Relaxed crystal structures

NdIr4B4 (P42/n), relaxed in PBE:
{"group": "P4_2/n", "origin": 2, "cell": {"a": 7.698, "c": 3.98}, "sites": [["Nd", "2a", 0.25, 0.25, 0.25], ["Ir", "8g", 0.0906, 0.6407, 0.141], ["B", "8g", 0.0291, 0.9083, 0.1418]]}

LaFe4B4 (P42/n), relaxed in PBE:
{"group": "P4_2/n", "origin": 2, "cell": {"a": 7.111, "c": 3.805}, "sites": [["La", "2a", 0.25, 0.25, 0.25], ["Fe", "8g", 0.1196, 0.638, 0.144], ["B", "8g", 0.0491, 0.9151, 0.1444]]}

LaMn4B4 (P42/n), relaxed in PBE:
{"group": "P4_2/n", "origin": 2, "cell": {"a": 7.185, "c": 3.915}, "sites": [["La", "2a", 0.25, 0.25, 0.25], ["Mn", "8g", 0.1239, 0.6347, 0.1347], ["B", "8g", 0.0542, 0.9192, 0.1369]]}

YFe4B4 (P42/n), relaxed in PBE:
{"group": "P4_2/n", "origin": 2, "cell": {"a": 6.948, "c": 3.815}, "sites": [["Y", "2a", 0.25, 0.25, 0.25], ["Fe", "8g", 0.1178, 0.6355, 0.1405], ["B", "8g", 0.0512, 0.917, 0.1431]]}

YRu4B4 (P42/n), relaxed in PBE:
{"group": "P4_2/n", "origin": 2, "cell": {"a": 7.438, "c": 4.041}, "sites": [["Y", "2a", 0.25, 0.25, 0.25], ["Ru", "8g", 0.1062, 0.6398, 0.1374], ["B", "8g", 0.0431, 0.9181, 0.1378]]}

YOs4B4 (P42/n), relaxed in PBE:
{"group": "P4_2/n", "origin": 2, "cell": {"a": 7.548, "c": 4.015}, "sites": [["Y", "2a", 0.25, 0.25, 0.25], ["Os", "8g", 0.104, 0.642, 0.1341], ["B", "8g", 0.0312, 0.9139, 0.1364]]}
